Relaxed point defects in ZnGaAlO4 (Imma)

Each is one defect in a periodic cell, named by the atoms that it adds and removes. Nearby atoms may have rearranged, and its site needn't be the most stable one. Unless it was free, the lattice is the bulk crystal's, which may come from another functional.

Mn in place of one Ga atom (Al12Ga11MnO48Zn12, charge +4, atomic moments summing to 3.9 μB), relaxed in r2SCAN:
84
Lattice="5.7602 0 -8.2198 5.7602 0 8.2198 2.8801 -8.7524 4.1099" pbc="T T T"
Zn 5.76 -1.485 -5.147
O 7.311 -4.382 -4.253
O 4.207 -1.461 -3.963
O 7.313 -1.462 -3.965
Zn 5.76 -4.374 -3.066
O 8.636 -8.608 -2.188
Al 7.192 -7.307 -2.062
O 8.637 -6.043 -2.147
O 8.648 -2.734 -2.111
Al 4.319 -1.457 -2.052
Al 7.201 -1.459 -2.053
Al 10.072 -1.449 -2.055
O 2.873 -0.18 -2.129
O 8.643 -0.184 -2.128
O 5.77 -6.026 -1.998
O 5.76 -2.735 -1.989
O 5.76 -0.181 -1.983
Zn 8.634 -4.391 -1.052
O 7.101 -7.302 -0.157
O 10.177 -7.3 -0.16
O 4.424 -1.459 -0.146
O 7.094 -1.46 -0.144
O 1.299 -1.394 -0.122
O 10.22 -1.395 -0.125
Ga 5.761 -5.835 -0.005
Ga 11.511 -5.835 -0.009
Ga 5.757 -2.917 -0.005
Ga 11.517 -2.926 0.005
Ga 5.759 0 -0.002
O 4.426 -4.379 0.138
O 7.087 -4.382 0.137
O 10.185 -4.372 0.138
Zn 8.641 -7.293 1.048
Zn 2.892 -1.455 1.058
Zn 8.63 -1.458 1.054
O 5.759 -5.655 1.982
O 11.518 -5.655 1.98
O 5.76 -3.099 1.98
O 11.517 -3.102 1.975
O 2.88 -5.65 2.132
O 8.638 -5.654 2.127
Al 4.322 -4.375 2.052
Al 7.199 -4.377 2.053
Al 10.076 -4.378 2.055
O 2.88 -3.097 2.127
O 8.639 -3.098 2.125
Zn 11.506 -7.298 3.05
Zn 5.768 -7.295 3.052
Zn 5.757 -1.459 3.059
O 4.213 -4.381 3.969
O 7.311 -4.371 3.97
O 9.972 -4.374 3.97
Ga 2.88 -5.826 4.102
Ga 8.64 -5.835 4.111
Ga 2.887 -2.917 4.116
Ga 8.637 -2.918 4.112
Ga 2.879 0 4.108
Ga 8.639 0 4.108
O 4.177 -7.357 4.232
O 13.099 -7.358 4.229
O 7.303 -7.292 4.251
O 9.974 -7.294 4.253
O 4.221 -1.452 4.267
O 7.297 -1.451 4.264
Zn 5.765 -4.361 5.16
O 8.637 -8.572 6.089
O 8.637 -6.017 6.096
O 8.627 -2.727 6.105
O 5.754 -8.568 6.234
O 11.524 -8.572 6.236
Al 4.325 -7.303 6.162
Al 7.196 -7.294 6.16
Al 10.078 -7.296 6.16
O 5.749 -6.018 6.218
Al 7.205 -1.445 6.168
O 5.76 -2.709 6.254
O 5.761 -0.144 6.295
Zn 8.638 -4.378 7.174
O 7.085 -7.29 8.072
O 10.19 -7.292 8.07
Mn 5.759 0 8.219
O 7.086 -4.37 8.361
Zn 8.638 -7.267 9.254
Al 7.199 -4.376 10.274

Mn in place of one Ga atom (Al12Ga11MnO48Zn12, charge +2, atomic moments summing to 3.9 μB), relaxed in r2SCAN:
84
Lattice="5.7602 0 -8.2198 5.7602 0 8.2198 2.8801 -8.7524 4.1099" pbc="T T T"
Zn 5.76 -1.486 -5.143
O 7.31 -4.384 -4.255
O 4.203 -1.458 -3.966
O 7.315 -1.46 -3.966
Zn 5.758 -4.371 -3.069
O 8.638 -8.606 -2.19
Al 7.189 -7.299 -2.058
O 8.637 -6.045 -2.145
O 8.648 -2.736 -2.113
Al 4.32 -1.458 -2.054
Al 7.2 -1.461 -2.055
Al 10.07 -1.457 -2.058
O 2.873 -0.181 -2.125
O 8.643 -0.186 -2.124
O 5.767 -6.025 -1.999
O 5.76 -2.734 -1.986
O 5.76 -0.182 -1.985
Zn 8.633 -4.393 -1.048
O 7.098 -7.304 -0.158
O 10.179 -7.302 -0.16
O 4.427 -1.459 -0.148
O 7.091 -1.46 -0.147
O 1.296 -1.396 -0.126
O 10.224 -1.399 -0.129
Ga 5.761 -5.834 -0.004
Ga 11.514 -5.835 -0.006
Ga 5.759 -2.92 -0.003
Ga 11.52 -2.93 0.001
Ga 5.759 0 -0.002
O 4.43 -4.379 0.143
O 7.086 -4.384 0.142
O 10.189 -4.37 0.141
Zn 8.642 -7.291 1.047
Zn 8.629 -1.458 1.048
Zn 2.895 -1.456 1.055
O 5.757 -5.657 1.984
O 11.519 -5.655 1.982
O 5.759 -3.1 1.981
O 11.518 -3.1 1.974
O 2.88 -5.653 2.133
O 8.638 -5.652 2.126
Al 4.32 -4.375 2.053
Al 7.199 -4.376 2.053
Al 10.077 -4.378 2.054
O 2.879 -3.097 2.124
O 8.64 -3.095 2.122
Zn 5.768 -7.295 3.059
Zn 11.504 -7.297 3.052
Zn 5.756 -1.461 3.06
O 4.209 -4.383 3.967
O 7.311 -4.369 3.964
O 9.967 -4.373 3.964
Ga 2.878 -5.822 4.106
Ga 8.639 -5.833 4.11
Ga 2.884 -2.918 4.113
Ga 8.637 -2.918 4.111
Ga 2.879 0 4.108
Ga 8.639 -0.001 4.108
O 4.173 -7.353 4.235
O 13.102 -7.356 4.234
O 7.306 -7.292 4.254
O 9.971 -7.294 4.255
O 4.218 -1.451 4.266
O 7.299 -1.449 4.265
Zn 5.766 -4.359 5.156
O 8.638 -8.571 6.092
O 8.638 -6.018 6.093
O 8.63 -2.728 6.106
O 5.754 -8.566 6.231
O 11.524 -8.571 6.232
Al 4.327 -7.296 6.165
Al 7.198 -7.292 6.162
Al 10.077 -7.295 6.16
O 5.749 -6.016 6.22
Al 7.208 -1.453 6.165
O 5.76 -2.707 6.252
O 5.76 -0.147 6.297
Zn 8.64 -4.381 7.177
O 7.083 -7.292 8.073
O 10.194 -7.295 8.072
Mn 5.759 0 8.219
O 7.087 -4.368 8.363
Zn 8.638 -7.266 9.25
Al 7.199 -4.376 10.274

Mn in place of one Ga atom (Al12Ga11MnO48Zn12, atomic moments summing to 3.9 μB), loosely relaxed in r2SCAN:
84
Lattice="5.7602 0 -8.2198 5.7602 0 8.2198 2.8801 -8.7524 4.1099" pbc="T T T"
Zn 5.76 -1.458 -5.142
O 7.311 -4.38 -4.258
Ga 8.641 -5.829 -4.106
Ga 8.636 -2.921 -4.113
O 4.205 -1.463 -3.957
O 7.315 -1.465 -3.956
Zn 5.76 -4.376 -3.066
O 8.638 -6.007 -2.13
O 8.645 -2.732 -2.121
Al 4.315 -1.461 -2.057
Al 7.202 -1.46 -2.055
O 2.873 -0.183 -2.128
O 8.643 -0.181 -2.128
O 8.639 -8.528 -1.995
Al 7.211 -7.3 -2.024
Al 10.068 -7.3 -2.024
O 5.765 -6.02 -1.991
O 5.759 -2.738 -1.982
O 5.759 -0.185 -1.983
Zn 8.636 -4.371 -1.04
O 4.432 -1.46 -0.151
O 1.313 -1.436 -0.163
O 10.2 -1.438 -0.164
O 7.071 -7.282 -0.121
O 10.206 -7.28 -0.121
O 7.087 -1.459 -0.148
Ga 5.755 -5.833 0.002
Ga 5.758 -2.92 0.001
Ga 5.758 0 -0.001
O 4.43 -4.379 0.146
O 7.084 -4.377 0.148
O 10.192 -4.371 0.149
Zn 8.64 -7.297 1.043
Zn 2.881 -1.455 1.036
Zn 8.639 -1.452 1.042
O 5.754 -5.654 1.992
O 11.523 -5.65 1.99
O 5.756 -3.102 1.984
O 11.521 -3.094 1.979
O 2.878 -5.66 2.127
O 8.641 -5.651 2.123
Al 4.317 -4.378 2.053
Al 7.199 -4.377 2.053
Al 10.079 -4.374 2.055
O 2.874 -3.102 2.116
O 8.643 -3.098 2.115
Zn 5.759 -7.3 3.067
Zn 11.517 -7.297 3.07
Zn 5.757 -1.456 3.064
O 4.207 -4.382 3.959
O 7.314 -4.375 3.958
O 9.968 -4.373 3.962
Ga 8.639 -5.832 4.106
Ga 8.642 -2.918 4.106
Ga 2.879 0 4.108
Ga 8.639 -0.002 4.109
O 4.191 -1.472 4.228
O 7.324 -1.471 4.228
O 4.196 -7.314 4.271
O 7.311 -7.293 4.255
O 9.966 -7.293 4.256
O 13.085 -7.316 4.27
Zn 5.763 -4.381 5.148
O 8.638 -8.569 6.09
O 8.638 -6.013 6.09
O 8.631 -2.733 6.099
Al 4.331 -1.452 6.131
Al 7.186 -1.452 6.13
O 5.759 -0.224 6.102
O 5.755 -8.572 6.235
O 11.523 -8.568 6.236
Al 7.196 -7.293 6.162
Al 10.08 -7.292 6.163
O 5.753 -6.02 6.228
O 5.759 -2.746 6.236
Zn 8.637 -4.376 7.175
O 7.084 -7.288 8.063
O 10.195 -7.29 8.062
Ga 5.762 -5.832 8.219
Ga 5.757 -2.922 8.211
Mn 5.758 0 8.218
O 7.086 -4.371 8.367
Zn 8.64 -7.294 9.248
Al 7.2 -4.377 10.274

Mn in place of one Ga atom (Al12Ga11MnO48Zn12, charge -2, atomic moments summing to 4.1 μB), loosely relaxed in r2SCAN:
84
Lattice="5.7602 0 -8.2198 5.7602 0 8.2198 2.8801 -8.7524 4.1099" pbc="T T T"
Zn 5.756 -1.437 -5.167
O 7.308 -4.354 -4.269
Ga 8.639 -5.828 -4.095
Ga 8.627 -2.912 -4.125
O 4.21 -1.457 -3.965
O 7.305 -1.45 -3.966
Zn 5.764 -4.381 -3.072
O 8.619 -2.741 -2.15
O 8.639 -5.98 -2.092
Al 4.317 -1.462 -2.063
Al 7.202 -1.458 -2.063
O 2.877 -0.191 -2.126
O 8.64 -0.185 -2.124
O 8.637 -8.496 -1.997
Al 7.206 -7.27 -2.04
Al 10.072 -7.274 -2.042
O 5.738 -6 -1.962
O 5.76 -2.731 -1.992
O 5.759 -0.187 -1.992
Zn 8.645 -4.346 -1.027
O 1.387 -1.583 -0.206
O 10.129 -1.581 -0.203
O 4.436 -1.457 -0.157
O 7.083 -1.456 -0.156
O 7.068 -7.277 -0.124
O 10.211 -7.282 -0.125
Ga 5.749 -5.834 0.009
Ga 5.758 -2.915 -0.001
Ga 5.759 0 -0.002
O 4.428 -4.371 0.156
O 7.082 -4.369 0.155
O 10.198 -4.398 0.155
Zn 8.64 -7.295 1.035
Zn 2.867 -1.455 1.023
Zn 8.651 -1.455 1.031
O 11.522 -5.65 1.997
O 5.755 -5.645 1.99
Al 10.085 -4.378 2.048
O 5.757 -3.102 1.987
O 11.519 -3.098 1.985
O 2.878 -5.653 2.122
O 8.64 -5.65 2.12
Al 4.312 -4.374 2.059
Al 7.198 -4.376 2.053
O 2.875 -3.102 2.11
O 8.642 -3.109 2.117
Zn 5.748 -7.298 3.077
Zn 11.53 -7.297 3.083
Zn 5.757 -1.457 3.072
O 4.2 -4.354 3.951
O 7.315 -4.383 3.952
O 9.97 -4.381 3.951
Ga 8.64 -5.837 4.108
Ga 8.648 -2.919 4.098
Ga 2.879 0 4.108
Ga 8.639 0 4.108
O 4.187 -1.47 4.232
O 7.33 -1.475 4.231
O 7.316 -7.296 4.263
O 9.961 -7.295 4.265
O 4.268 -7.171 4.31
O 13.01 -7.169 4.313
Zn 5.752 -4.408 5.134
O 8.639 -8.565 6.099
O 8.637 -6.021 6.099
O 8.66 -2.752 6.069
Al 4.326 -1.479 6.148
Al 7.191 -1.483 6.147
O 5.76 -0.257 6.104
O 5.757 -8.567 6.231
O 11.52 -8.561 6.232
Al 7.195 -7.295 6.17
Al 10.081 -7.29 6.171
O 5.758 -2.773 6.199
O 5.779 -6.012 6.258
Zn 8.634 -4.371 7.179
O 7.093 -7.302 8.073
O 10.187 -7.296 8.072
Ga 5.771 -5.84 8.232
Ga 5.759 -2.924 8.202
Mn 5.759 0 8.218
O 7.09 -4.398 8.375
Zn 8.642 -7.316 9.275
Al 7.199 -4.376 10.273

Mn in place of one Ga atom (Al12Ga11MnO48Zn12, charge -1, atomic moments summing to 4.8 μB), loosely relaxed in r2SCAN:
84
Lattice="5.7602 0 -8.2198 5.7602 0 8.2198 2.8801 -8.7524 4.1099" pbc="T T T"
Zn 5.757 -1.436 -5.167
O 7.307 -4.353 -4.267
Ga 8.639 -5.827 -4.093
Ga 8.627 -2.912 -4.125
O 4.209 -1.458 -3.966
O 7.305 -1.45 -3.966
Zn 5.766 -4.383 -3.072
O 8.617 -2.742 -2.152
O 8.639 -5.975 -2.091
Al 4.317 -1.462 -2.062
Al 7.202 -1.457 -2.062
O 2.878 -0.188 -2.128
O 8.64 -0.182 -2.125
O 8.637 -8.497 -1.993
Al 7.208 -7.269 -2.041
Al 10.07 -7.273 -2.042
O 5.736 -5.997 -1.959
O 5.76 -2.736 -1.989
O 5.759 -0.183 -1.989
Zn 8.648 -4.343 -1.026
O 1.389 -1.588 -0.205
O 10.126 -1.585 -0.201
O 4.437 -1.456 -0.154
O 7.081 -1.455 -0.151
O 7.065 -7.276 -0.121
O 10.212 -7.283 -0.122
Ga 5.749 -5.831 0.009
Ga 5.758 -2.913 -0.001
Ga 5.759 0 -0.002
O 4.429 -4.369 0.151
O 7.082 -4.366 0.153
O 10.197 -4.399 0.156
Zn 8.64 -7.296 1.032
Zn 2.865 -1.456 1.023
Zn 8.652 -1.456 1.031
O 11.521 -5.653 1.995
O 5.756 -5.647 1.987
Al 10.085 -4.379 2.049
O 5.759 -3.096 1.985
O 11.518 -3.096 1.984
O 2.879 -5.656 2.123
O 8.639 -5.657 2.122
Al 4.313 -4.374 2.058
Al 7.199 -4.376 2.054
O 2.876 -3.1 2.111
O 8.641 -3.106 2.12
Zn 5.747 -7.297 3.077
Zn 11.532 -7.296 3.083
Zn 5.758 -1.456 3.075
O 4.2 -4.354 3.95
O 7.315 -4.386 3.955
O 9.969 -4.383 3.956
Ga 8.64 -5.838 4.108
Ga 8.648 -2.922 4.098
Ga 2.879 0 4.108
Ga 8.639 0 4.108
O 4.186 -1.469 4.229
O 7.333 -1.476 4.228
O 7.318 -7.297 4.259
O 9.96 -7.296 4.261
O 4.271 -7.167 4.308
O 13.008 -7.164 4.312
Zn 5.749 -4.41 5.134
O 8.639 -8.569 6.096
O 8.638 -6.017 6.096
O 8.661 -2.755 6.065
Al 4.327 -1.48 6.149
Al 7.19 -1.484 6.148
O 5.76 -0.256 6.1
O 5.758 -8.571 6.232
O 11.52 -8.565 6.235
Al 7.196 -7.295 6.169
Al 10.081 -7.29 6.17
O 5.759 -2.778 6.198
O 5.78 -6.011 6.259
Zn 8.633 -4.369 7.179
O 7.092 -7.302 8.074
O 10.188 -7.295 8.073
Ga 5.77 -5.84 8.232
Ga 5.758 -2.925 8.2
Mn 5.758 0 8.218
O 7.09 -4.4 8.373
Zn 8.641 -7.316 9.275
Al 7.199 -4.376 10.273

Mn in place of one Ga atom (Al12Ga11MnO48Zn12, charge +1, atomic moments summing to 2.9 μB), relaxed in r2SCAN:
84
Lattice="5.7602 0 -8.2198 5.7602 0 8.2198 2.8801 -8.7524 4.1099" pbc="T T T"
Zn 5.759 -1.492 -5.141
O 7.312 -4.392 -4.259
O 4.203 -1.466 -3.968
O 7.319 -1.468 -3.969
Zn 5.755 -4.381 -3.072
O 8.642 -8.611 -2.194
O 8.64 -6.054 -2.152
Al 7.187 -7.306 -2.057
O 8.648 -2.745 -2.115
Al 4.325 -1.467 -2.057
Al 7.196 -1.469 -2.058
Al 10.069 -1.466 -2.064
O 2.876 -0.192 -2.127
O 8.646 -0.195 -2.127
O 5.768 -6.035 -2.007
O 5.761 -2.745 -1.992
O 5.761 -0.191 -1.99
Zn 8.631 -4.402 -1.05
O 7.097 -7.313 -0.163
O 10.184 -7.309 -0.162
O 4.43 -1.468 -0.151
O 7.09 -1.469 -0.153
O 1.298 -1.406 -0.131
O 10.226 -1.409 -0.133
Ga 5.762 -5.844 -0.008
Ga 5.761 -2.929 -0.007
Ga 5.759 -0.008 -0.006
O 4.435 -4.389 0.14
O 7.086 -4.393 0.139
O 10.19 -4.377 0.138
Zn 8.641 -7.301 1.045
Zn 8.626 -1.469 1.045
Zn 2.899 -1.466 1.051
O 5.759 -5.668 1.984
O 11.521 -5.663 1.978
Al 4.327 -4.383 2.045
Al 7.201 -4.386 2.05
O 5.762 -3.111 1.979
O 11.52 -3.107 1.971
O 2.882 -5.661 2.129
O 8.64 -5.66 2.119
Al 10.075 -4.387 2.054
O 2.881 -3.107 2.123
O 8.642 -3.104 2.116
Zn 5.775 -7.306 3.053
Zn 11.502 -7.305 3.051
Zn 5.759 -1.471 3.054
O 4.212 -4.39 3.962
O 7.314 -4.377 3.96
O 9.966 -4.38 3.959
Ga 2.881 -5.824 4.101
Ga 8.641 -5.839 4.105
Ga 2.885 -2.925 4.11
Ga 8.636 -2.926 4.107
Ga 2.882 -0.007 4.104
Ga 8.641 -0.008 4.103
O 4.176 -7.359 4.232
O 13.104 -7.361 4.23
O 7.31 -7.299 4.252
O 9.97 -7.302 4.25
O 4.217 -1.459 4.262
O 7.304 -1.456 4.261
Zn 5.769 -4.364 5.151
O 8.64 -8.58 6.089
O 8.641 -6.026 6.09
O 8.634 -2.737 6.107
O 5.756 -8.574 6.226
O 11.526 -8.58 6.223
Al 4.334 -7.301 6.164
Al 7.206 -7.3 6.157
Al 10.076 -7.304 6.156
O 5.754 -6.023 6.215
Al 7.215 -1.464 6.155
O 5.762 -2.714 6.252
O 5.761 -0.158 6.293
Zn 8.644 -4.391 7.173
O 7.083 -7.298 8.069
O 10.197 -7.304 8.067
Ga 5.755 -5.842 8.21
Ga 5.762 -2.943 8.219
Mn 5.761 -0.007 8.214
O 7.088 -4.376 8.36
Zn 8.642 -7.275 9.244
Al 7.201 -4.385 10.271
